Relaxed structures: Sc2Rh5ZnB2

In Sc2Rh5ZnB2, one B atom in 8 was replaced by N, Ga or Se. All runs used one cell of 40 atoms, in which the atoms and the lattice relaxed.

Sc2Rh5ZnB2 (P4/mbm), relaxed in r2SCAN:
{"group": "P4/mbm", "cell": {"a": 9.27, "c": 3.042}, "sites": [["B", "4g", 0.1258, 0.3742, 0], ["Rh", "2c", 0, 0.5, 0.5], ["Rh", "8j", 0.0705, 0.2168, 0.5], ["Sc", "4g", 0.1752, 0.6752, 0], ["Zn", "2a", 0, 0, 0]]}

Sc2Rh5ZnB2 (P4/mbm), relaxed in PBEsol:
{"group": "P4/mbm", "cell": {"a": 9.218, "c": 3.026}, "sites": [["B", "4g", 0.1256, 0.3744, 0], ["Rh", "2c", 0, 0.5, 0.5], ["Rh", "8j", 0.0702, 0.2165, 0.5], ["Sc", "4g", 0.1754, 0.6754, 0], ["Zn", "2a", 0, 0, 0]]}

Sc2Rh5ZnB2 (P4/mbm), relaxed in HSE06:
{"group": "P4/mbm", "cell": {"a": 9.317, "c": 2.993}, "sites": [["B", "4g", 0.1261, 0.3739, 0], ["Rh", "2c", 0, 0.5, 0.5], ["Rh", "8j", 0.0705, 0.2179, 0.5], ["Sc", "4g", 0.1761, 0.6761, 0], ["Zn", "2a", 0, 0, 0]]}

N substituting for B in Sc2Rh5ZnB2 (P4/mbm), 1 in 8, relaxed in r2SCAN:
{"group": "Amm2", "cell": {"a": 6.138, "b": 13.061, "c": 13.035}, "sites": [["B", "2a", 0, 0, 0.1262], ["B", "2b", 0.5, 0, 0.1208], ["B", "2b", 0.5, 0, 0.8745], ["B", "4d", 0, 0.1257, 0.5002], ["B", "4e", 0.5, 0.1262, 0.4998], ["N", "2a", 0, 0, 0.8673], ["Rh", "4c", 0.2476, 0, 0.9993], ["Rh", "4c", 0.2499, 0, 0.4995], ["Rh", "8f", 0.2495, 0.1776, 0.3941], ["Rh", "8f", 0.2506, 0.1765, 0.6068], ["Rh", "8f", 0.2508, 0.1063, 0.1771], ["Rh", "8f", 0.251, 0.1048, 0.8238], ["Sc", "2a", 0, 0, 0.3247], ["Sc", "2a", 0, 0, 0.6748], ["Sc", "2b", 0.5, 0, 0.3234], ["Sc", "2b", 0.5, 0, 0.6733], ["Sc", "4d", 0, 0.1763, 0.0034], ["Sc", "4e", 0.5, 0.1748, 0.0007], ["Zn", "4d", 0, 0.2494, 0.2499], ["Zn", "4e", 0.5, 0.2486, 0.751]]}

N substituting for B in Sc2Rh5ZnB2 (P4/mbm), 1 in 8, relaxed in PBEsol:
{"group": "Amm2", "cell": {"a": 6.099, "b": 12.988, "c": 12.967}, "sites": [["B", "2a", 0, 0, 0.1265], ["B", "2b", 0.5, 0, 0.1206], ["B", "2b", 0.5, 0, 0.8751], ["B", "4d", 0, 0.1254, 0.5002], ["B", "4e", 0.5, 0.1261, 0.4998], ["N", "2a", 0, 0, 0.8684], ["Rh", "4c", 0.2457, 0, 0.9991], ["Rh", "4c", 0.2503, 0, 0.4994], ["Rh", "8f", 0.2492, 0.1049, 0.8239], ["Rh", "8f", 0.2495, 0.1776, 0.3937], ["Rh", "8f", 0.2508, 0.1765, 0.6071], ["Rh", "8f", 0.2512, 0.1067, 0.177], ["Sc", "2a", 0, 0, 0.3246], ["Sc", "2a", 0, 0, 0.6743], ["Sc", "2b", 0.5, 0, 0.3233], ["Sc", "2b", 0.5, 0, 0.674], ["Sc", "4d", 0, 0.1769, 0.0035], ["Sc", "4e", 0.5, 0.1745, 0.0002], ["Zn", "4d", 0, 0.2493, 0.2498], ["Zn", "4e", 0.5, 0.2483, 0.7512]]}

N substituting for B in Sc2Rh5ZnB2 (P4/mbm), 1 in 8, relaxed in HSE06:
{"group": "Amm2", "cell": {"a": 6.082, "b": 13.075, "c": 13.056}, "sites": [["B", "2a", 0, 0, 0.1261], ["B", "2b", 0.5, 0, 0.1207], ["B", "2b", 0.5, 0, 0.8742], ["B", "4d", 0, 0.1254, 0.5001], ["B", "4e", 0.5, 0.1259, 0.4999], ["N", "2a", 0, 0, 0.8684], ["Rh", "4c", 0.2472, 0, 0.9989], ["Rh", "4c", 0.2502, 0, 0.4993], ["Rh", "8f", 0.2497, 0.1773, 0.3946], ["Rh", "8f", 0.2499, 0.1038, 0.8245], ["Rh", "8f", 0.2505, 0.176, 0.6063], ["Rh", "8f", 0.2507, 0.1059, 0.1765], ["Sc", "2a", 0, 0, 0.3243], ["Sc", "2a", 0, 0, 0.6743], ["Sc", "2b", 0.5, 0, 0.323], ["Sc", "2b", 0.5, 0, 0.6737], ["Sc", "4d", 0, 0.1766, 0.0037], ["Sc", "4e", 0.5, 0.1746, 0.0009], ["Zn", "4d", 0, 0.2494, 0.2499], ["Zn", "4e", 0.5, 0.2483, 0.7511]]}

Ga substituting for B in Sc2Rh5ZnB2 (P4/mbm), 1 in 8, relaxed in r2SCAN:
{"group": "Amm2", "cell": {"a": 6.201, "b": 13.14, "c": 13.131}, "sites": [["B", "2a", 0, 0, 0.124], ["B", "2b", 0.5, 0, 0.1311], ["B", "2b", 0.5, 0, 0.8738], ["B", "4d", 0, 0.1267, 0.4985], ["B", "4e", 0.5, 0.1254, 0.4992], ["Ga", "2a", 0, 0, 0.8735], ["Rh", "4c", 0.2505, 0, 0.4999], ["Rh", "4c", 0.2705, 0, 0.0043], ["Rh", "8f", 0.2467, 0.1051, 0.1787], ["Rh", "8f", 0.2501, 0.1761, 0.394], ["Rh", "8f", 0.2502, 0.1766, 0.6055], ["Rh", "8f", 0.2735, 0.1138, 0.8199], ["Sc", "2a", 0, 0, 0.3256], ["Sc", "2a", 0, 0, 0.6667], ["Sc", "2b", 0.5, 0, 0.3264], ["Sc", "2b", 0.5, 0, 0.6725], ["Sc", "4d", 0, 0.1762, 0.0052], ["Sc", "4e", 0.5, 0.1786, 0.0036], ["Zn", "4d", 0, 0.249, 0.7502], ["Zn", "4e", 0.5, 0.2429, 0.2461]]}

Ga substituting for B in Sc2Rh5ZnB2 (P4/mbm), 1 in 8, relaxed in PBEsol:
{"group": "Amm2", "cell": {"a": 6.172, "b": 13.065, "c": 13.049}, "sites": [["B", "2a", 0, 0, 0.123], ["B", "2b", 0.5, 0, 0.1313], ["B", "2b", 0.5, 0, 0.8738], ["B", "4d", 0, 0.1264, 0.4987], ["B", "4e", 0.5, 0.1251, 0.4993], ["Ga", "2a", 0, 0, 0.8734], ["Rh", "4c", 0.2503, 0, 0.4999], ["Rh", "4c", 0.2712, 0, 0.0042], ["Rh", "8f", 0.246, 0.1054, 0.1787], ["Rh", "8f", 0.25, 0.1765, 0.6059], ["Rh", "8f", 0.2502, 0.1761, 0.3937], ["Rh", "8f", 0.2742, 0.1143, 0.82], ["Sc", "2a", 0, 0, 0.3255], ["Sc", "2a", 0, 0, 0.6671], ["Sc", "2b", 0.5, 0, 0.3262], ["Sc", "2b", 0.5, 0, 0.6724], ["Sc", "4d", 0, 0.1762, 0.0044], ["Sc", "4e", 0.5, 0.1788, 0.0043], ["Zn", "4d", 0, 0.2488, 0.7504], ["Zn", "4e", 0.5, 0.2425, 0.2459]]}

Ga substituting for B in Sc2Rh5ZnB2 (P4/mbm), 1 in 8, relaxed in HSE06:
{"group": "Amm2", "cell": {"a": 6.164, "b": 13.144, "c": 13.142}, "sites": [["B", "2a", 0, 0, 0.1244], ["B", "2b", 0.5, 0, 0.1307], ["B", "2b", 0.5, 0, 0.8741], ["B", "4d", 0, 0.1265, 0.4985], ["B", "4e", 0.5, 0.1254, 0.4991], ["Ga", "2a", 0, 0, 0.8741], ["Rh", "4c", 0.2506, 0, 0.4999], ["Rh", "4c", 0.2701, 0, 0.0044], ["Rh", "8f", 0.2474, 0.1045, 0.1784], ["Rh", "8f", 0.2501, 0.1756, 0.3946], ["Rh", "8f", 0.2505, 0.1763, 0.6048], ["Rh", "8f", 0.2731, 0.113, 0.82], ["Sc", "2a", 0, 0, 0.3252], ["Sc", "2a", 0, 0, 0.6665], ["Sc", "2b", 0.5, 0, 0.3261], ["Sc", "2b", 0.5, 0, 0.6727], ["Sc", "4d", 0, 0.1769, 0.0063], ["Sc", "4e", 0.5, 0.1787, 0.0029], ["Zn", "4d", 0, 0.2491, 0.7501], ["Zn", "4e", 0.5, 0.2432, 0.2462]]}

Se substituting for B in Sc2Rh5ZnB2 (P4/mbm), 1 in 8, relaxed in r2SCAN:
{"group": "Amm2", "cell": {"a": 6.277, "b": 13.087, "c": 13.079}, "sites": [["B", "2a", 0, 0, 0.1276], ["B", "2b", 0.5, 0, 0.1301], ["B", "2b", 0.5, 0, 0.8746], ["B", "4d", 0, 0.1265, 0.4981], ["B", "4e", 0.5, 0.1252, 0.4983], ["Rh", "4c", 0.2507, 0, 0.4989], ["Rh", "4c", 0.2717, 0, 0.0029], ["Rh", "8f", 0.248, 0.1051, 0.1787], ["Rh", "8f", 0.2493, 0.177, 0.3941], ["Rh", "8f", 0.2507, 0.1761, 0.6057], ["Rh", "8f", 0.2727, 0.1111, 0.8195], ["Sc", "2a", 0, 0, 0.3263], ["Sc", "2a", 0, 0, 0.664], ["Sc", "2b", 0.5, 0, 0.3265], ["Sc", "2b", 0.5, 0, 0.6695], ["Sc", "4d", 0, 0.1776, 0.0095], ["Sc", "4e", 0.5, 0.1792, 0.0038], ["Se", "2a", 0, 0, 0.8743], ["Zn", "4d", 0, 0.2497, 0.2493], ["Zn", "4e", 0.5, 0.2445, 0.2468]]}

Se substituting for B in Sc2Rh5ZnB2 (P4/mbm), 1 in 8, relaxed in PBEsol:
{"group": "Amm2", "cell": {"a": 6.244, "b": 13.01, "c": 12.999}, "sites": [["B", "2a", 0, 0, 0.1264], ["B", "2b", 0.5, 0, 0.1306], ["B", "2b", 0.5, 0, 0.8747], ["B", "4d", 0, 0.126, 0.4983], ["B", "4e", 0.5, 0.1249, 0.4984], ["Rh", "4c", 0.2502, 0, 0.4988], ["Rh", "4c", 0.2717, 0, 0.003], ["Rh", "8f", 0.2476, 0.1054, 0.1787], ["Rh", "8f", 0.2494, 0.1771, 0.3938], ["Rh", "8f", 0.2507, 0.1761, 0.6061], ["Rh", "8f", 0.2725, 0.1115, 0.8196], ["Sc", "2a", 0, 0, 0.3259], ["Sc", "2a", 0, 0, 0.6648], ["Sc", "2b", 0.5, 0, 0.3265], ["Sc", "2b", 0.5, 0, 0.6695], ["Sc", "4d", 0, 0.1777, 0.0084], ["Sc", "4e", 0.5, 0.1794, 0.0041], ["Se", "2a", 0, 0, 0.8745], ["Zn", "4d", 0, 0.25, 0.7495], ["Zn", "4e", 0.5, 0.2442, 0.2467]]}

Se substituting for B in Sc2Rh5ZnB2 (P4/mbm), 1 in 8, relaxed in HSE06:
{"group": "Amm2", "cell": {"a": 6.23, "b": 13.094, "c": 13.091}, "sites": [["B", "2a", 0, 0, 0.128], ["B", "2b", 0.5, 0, 0.1296], ["B", "2b", 0.5, 0, 0.8745], ["B", "4d", 0, 0.1267, 0.498], ["B", "4e", 0.5, 0.1256, 0.4984], ["Rh", "4c", 0.2508, 0, 0.4988], ["Rh", "4c", 0.2702, 0, 0.0025], ["Rh", "8f", 0.2485, 0.1046, 0.1781], ["Rh", "8f", 0.2495, 0.1767, 0.3946], ["Rh", "8f", 0.2509, 0.1756, 0.6052], ["Rh", "8f", 0.2707, 0.1099, 0.82], ["Sc", "2a", 0, 0, 0.326], ["Sc", "2a", 0, 0, 0.6638], ["Sc", "2b", 0.5, 0, 0.3261], ["Sc", "2b", 0.5, 0, 0.6699], ["Sc", "4d", 0, 0.1779, 0.0103], ["Sc", "4e", 0.5, 0.1789, 0.0033], ["Se", "2a", 0, 0, 0.8749], ["Zn", "4d", 0, 0.2494, 0.2493], ["Zn", "4e", 0.5, 0.245, 0.2471]]}
